Relaxed structures: P6/mmm AlB2(10-12) on Fd-3m ZnRh2O4(100)

2 cells of AlB2(10-12) on 1 of ZnRh2O4(100), with [10-1-1] along [011]; the film is strained by +0.6% and −1.7% in the plane and +1.0% along its normal. The learned potential PET-MAD placed the film on the substrate, for up to three pairs of terminations. DFT then relaxed up to 6 Å on each side of the interface, with the rest of the substrate held and the rest of the film rigid, and the same atoms of each slab alone.

The interface (16 Al, 32 B, 44 O, 22 Rh and 11 Zn atoms), relaxed in r2SCAN+rVV10:
125
Lattice="6.0143 0 0 0 6.0143 0 0 0 48" pbc="T T F"
O 1.665 3.435 6.54
Rh 0.313 4.628 6.886
O 4.829 5.679 6.994
Zn 2.681 2.93 7.991
O 6.008 1.282 8.915
O 0.009 4.556 8.878
Rh 1.445 5.937 8.91
Rh 4.527 5.96 8.865
O 2.981 1.316 8.953
O 2.994 4.582 9.013
Zn 5.99 2.848 9.998
O 1.644 0.003 10.968
O 4.38 0.005 10.963
Rh 3.003 1.497 11.024
Rh 3.007 4.51 11.034
O 1.618 3.003 11.115
O 4.376 3.005 11.118
Zn 6.002 0 12.084
O 3.007 1.62 13.072
O 3.007 4.395 13.072
O 0 1.62 13.236
Rh 1.504 3.007 13.154
Rh 4.511 3.007 13.154
O 0 4.395 13.236
Zn 3.007 0 14.217
O 1.388 3.007 15.198
O 4.627 3.007 15.198
Rh 0 1.504 15.28
Rh 0 4.511 15.28
O 1.388 0 15.362
O 4.627 0 15.362
Zn 3.007 3.007 16.343
O 0 1.388 17.325
O 0 4.627 17.325
Rh 1.504 0 17.407
Rh 4.511 0 17.407
O 3.007 1.388 17.489
O 3.007 4.627 17.489
Zn 0 3.007 18.47
O 1.62 0 19.451
O 4.395 0 19.451
Rh 3.007 1.504 19.533
Rh 3.007 4.511 19.533
O 1.62 3.007 19.615
O 4.395 3.007 19.615
Zn 0 0 20.596
O 3.007 1.62 21.577
O 3.007 4.395 21.577
O 0 1.62 21.741
Rh 1.504 3.007 21.659
Rh 4.511 3.007 21.659
O 0 4.395 21.741
Zn 3.007 0 22.723
O 1.388 3.007 23.704
O 4.627 3.007 23.704
Rh 0 1.504 23.786
Rh 0 4.511 23.786
O 1.388 0 23.868
O 4.627 0 23.868
Zn 3.005 3.026 24.836
O 5.994 1.387 25.838
O 5.999 4.618 25.847
Rh 1.486 6.009 25.905
Rh 4.478 6.002 25.89
O 2.993 1.392 25.956
O 2.974 4.622 25.968
Zn 5.933 2.99 27.007
O 4.323 0.008 27.892
Rh 2.976 1.523 28.003
O 1.553 6.009 27.96
O 4.347 3.009 28.165
Rh 2.965 4.503 28.175
O 1.516 2.993 28.321
Zn 5.951 5.647 28.946
O 2.775 1.42 29.981
Al 1.995 3.017 30.108
Rh 4.537 4.197 30.309
Al 2.677 5.751 30.501
O 5.21 1.339 31.264
B 0.434 4.315 31.449
B 0.563 1.324 31.68
B 1.179 2.832 32.088
Al 4.814 5.743 32.132
B 1.173 5.817 32.064
Al 4.821 2.835 32.308
B 2.694 5.829 32.941
B 2.687 2.84 32.965
B 3.393 1.331 33.426
B 3.401 4.332 33.46
Al 1.12 4.341 33.731
Al 1.168 1.315 33.84
B 4.86 1.334 34.347
B 4.872 4.344 34.331
B 5.586 2.837 34.793
B 5.596 5.849 34.784
Al 3.301 2.84 35.212
Al 3.315 5.841 35.202
B 1.028 2.839 35.689
B 1.03 5.841 35.693
B 1.749 1.332 36.161
B 1.749 4.339 36.161
Al 5.475 1.336 36.63
Al 5.475 4.343 36.63
B 3.194 1.332 37.082
B 3.194 4.339 37.082
B 3.911 2.836 37.558
B 3.911 5.843 37.558
Al 1.635 2.838 38.034
Al 1.635 5.845 38.034
B 5.38 2.834 38.437
B 5.38 5.841 38.437
B 0.092 1.331 38.872
B 0.092 4.338 38.872
Al 3.73 1.334 39.416
Al 3.73 4.342 39.416
B 1.505 1.33 39.867
B 1.505 4.337 39.867
B 2.167 2.836 40.381
B 2.167 5.843 40.381
Al 5.922 2.84 40.832
Al 5.922 5.847 40.832
B 3.703 2.836 41.265
B 3.703 5.843 41.265
B 4.454 1.333 41.52
B 4.454 4.34 41.52

The strained slab of P6/mmm AlB2(10-12) alone (16 Al and 32 B atoms), relaxed in r2SCAN+rVV10:
48
Lattice="6.0143 0 0 0 6.0143 0 0 0 24" pbc="T T F"
Al 5.209 2.82 6.581
Al 5.209 5.827 6.581
Al 2.885 1.317 6.948
Al 2.884 4.322 6.947
B 0.635 1.316 7.056
B 0.634 4.323 7.055
B 1.193 2.82 7.632
B 1.193 5.827 7.631
B 2.546 2.819 8.711
B 2.547 5.827 8.71
B 3.293 1.316 9.138
B 3.292 4.323 9.138
Al 0.899 1.316 9.427
Al 0.898 4.323 9.427
B 4.762 1.316 10.055
B 4.762 4.323 10.054
B 5.489 2.82 10.502
B 5.489 5.827 10.502
Al 3.224 2.82 10.869
Al 3.224 5.827 10.869
B 0.939 2.819 11.432
B 0.939 5.826 11.432
B 1.675 1.315 11.859
B 1.675 4.322 11.859
Al 5.401 1.319 12.328
Al 5.401 4.326 12.328
B 3.12 1.315 12.78
B 3.12 4.322 12.78
B 3.837 2.819 13.256
B 3.837 5.826 13.256
Al 1.561 2.821 13.732
Al 1.561 5.828 13.732
B 5.306 2.817 14.135
B 5.306 5.824 14.135
B 0.018 1.314 14.57
B 0.018 4.321 14.57
Al 3.656 1.317 15.114
Al 3.656 4.324 15.114
B 1.431 1.313 15.565
B 1.431 4.32 15.565
B 2.093 2.819 16.079
B 2.093 5.826 16.079
Al 5.848 2.823 16.53
Al 5.848 5.83 16.53
B 3.629 2.819 16.963
B 3.629 5.826 16.963
B 4.38 1.316 17.218
B 4.38 4.323 17.218

The interface (16 Al, 32 B, 44 O, 22 Rh and 11 Zn atoms), relaxed in r2SCAN+rVV10:
125
Lattice="6.0143 0 0 0 6.0143 0 0 0 48" pbc="T T F"
O 1.665 3.435 6.645
Rh 0.313 4.628 6.99
O 4.829 5.679 7.099
Zn 2.681 2.93 8.095
O 6.008 1.282 9.019
O 0.009 4.556 8.983
Rh 1.445 5.937 9.015
Rh 4.527 5.96 8.97
O 2.981 1.316 9.057
O 2.994 4.582 9.117
Zn 5.99 2.848 10.102
O 1.644 0.003 11.072
O 4.38 0.005 11.067
Rh 3.003 1.497 11.129
Rh 3.007 4.51 11.139
O 1.618 3.003 11.22
O 4.376 3.005 11.223
Zn 6.002 0 12.189
O 3.007 1.62 13.176
O 3.007 4.395 13.176
O 0 1.62 13.34
Rh 1.504 3.007 13.258
Rh 4.511 3.007 13.258
O 0 4.395 13.34
Zn 3.007 0 14.322
O 1.388 3.007 15.303
O 4.627 3.007 15.303
Rh 0 1.504 15.385
Rh 0 4.511 15.385
O 1.388 0 15.467
O 4.627 0 15.467
Zn 3.007 3.007 16.448
O 0 1.388 17.429
O 0 4.627 17.429
Rh 1.504 0 17.511
Rh 4.511 0 17.511
O 3.007 1.388 17.593
O 3.007 4.627 17.593
Zn 0 3.007 18.574
O 1.62 0 19.556
O 4.395 0 19.556
Rh 3.007 1.504 19.638
Rh 3.007 4.511 19.638
O 1.62 3.007 19.72
O 4.395 3.007 19.72
Zn 0 0 20.701
O 3.007 1.62 21.682
O 3.007 4.395 21.682
O 0 1.62 21.846
Rh 1.504 3.007 21.764
Rh 4.511 3.007 21.764
O 0 4.395 21.846
Zn 3.007 0 22.827
O 1.388 3.007 23.808
O 4.627 3.007 23.808
Rh 0 1.504 23.89
Rh 0 4.511 23.89
O 1.388 0 23.972
O 4.627 0 23.972
Zn 3.011 3.02 24.958
O 0.007 1.377 25.93
O 0.003 4.652 25.927
Rh 1.529 0.002 26.007
Rh 4.487 0.003 26.017
O 3.01 4.644 26.041
O 2.996 1.389 26.105
Zn 0.031 3.012 26.939
O 1.676 0.024 28.033
O 4.329 0.015 28.068
O 4.423 2.994 28.086
Rh 3.039 1.561 28.279
O 1.51 3.012 28.301
Rh 2.953 4.509 28.326
Zn 6.004 0.019 28.882
Al 1.052 3.071 30.032
Rh 4.444 3.05 30.097
O 0.803 1.246 30.335
O 0.1 4.575 30.257
B 2.884 4.433 30.464
B 2.386 1.304 30.623
B 2.793 2.853 31.302
B 2.883 5.875 31.324
Al 0.483 5.837 31.601
B 4.302 2.902 32.258
B 4.312 5.902 32.313
B 5.015 1.378 32.733
B 5 4.41 32.78
Al 2.671 4.399 32.936
Al 2.714 1.367 32.967
B 0.485 1.393 33.627
B 0.476 4.393 33.63
B 1.227 2.892 34.079
B 1.202 5.903 34.096
Al 4.969 2.887 34.426
Al 4.932 5.907 34.501
B 2.675 2.889 35.003
B 2.66 5.896 34.998
B 3.402 1.39 35.442
B 3.404 4.388 35.439
Al 1.121 1.387 35.902
Al 1.121 4.394 35.902
B 4.845 1.382 36.368
B 4.845 4.389 36.368
B 5.564 2.886 36.831
B 5.564 5.893 36.831
Al 3.282 2.889 37.301
Al 3.282 5.896 37.301
B 1.017 2.885 37.721
B 1.017 5.892 37.721
B 1.733 1.382 38.177
B 1.733 4.389 38.177
Al 5.47 1.385 38.67
Al 5.47 4.393 38.67
B 3.154 1.381 39.139
B 3.154 4.388 39.139
B 3.847 2.886 39.624
B 3.847 5.894 39.624
Al 1.609 2.889 40.343
Al 1.609 5.896 40.343
B 5.373 2.885 40.517
B 5.373 5.893 40.517
B 0.081 1.383 40.823
B 0.081 4.39 40.823
Al 3.839 1.389 41.439
Al 3.839 4.397 41.439

The strained slab of P6/mmm AlB2(10-12) alone (16 Al and 32 B atoms), relaxed in r2SCAN+rVV10:
48
Lattice="6.0143 0 0 0 6.0143 0 0 0 24" pbc="T T F"
B 1.925 1.346 6.733
B 1.925 4.353 6.733
Al 0.409 2.85 7.099
B 2.665 2.85 7.083
Al 0.409 5.857 7.099
B 2.664 5.857 7.083
B 4.247 2.85 7.952
B 4.246 5.857 7.951
B 4.975 1.346 8.44
B 4.975 4.354 8.441
Al 2.693 1.346 8.796
Al 2.693 4.354 8.796
B 0.409 1.347 9.418
B 0.409 4.354 9.418
B 1.145 2.85 9.871
B 1.144 5.857 9.87
Al 4.881 2.85 10.201
Al 4.881 5.857 10.201
B 2.61 2.85 10.769
B 2.609 5.857 10.769
B 3.347 1.346 11.212
B 3.347 4.353 11.212
Al 1.057 1.349 11.68
Al 1.057 4.356 11.68
B 4.781 1.344 12.146
B 4.781 4.352 12.146
B 5.5 2.848 12.609
B 5.5 5.855 12.609
Al 3.218 2.851 13.079
Al 3.218 5.858 13.079
B 0.953 2.847 13.499
B 0.953 5.854 13.499
B 1.669 1.344 13.954
B 1.669 4.351 13.954
Al 5.406 1.347 14.448
Al 5.406 4.355 14.448
B 3.09 1.343 14.917
B 3.09 4.35 14.917
B 3.783 2.848 15.402
B 3.783 5.856 15.402
Al 1.545 2.851 16.121
Al 1.545 5.858 16.121
B 5.31 2.847 16.295
B 5.31 5.854 16.295
B 0.017 1.345 16.601
B 0.017 4.352 16.601
Al 3.775 1.352 17.217
Al 3.775 4.359 17.217
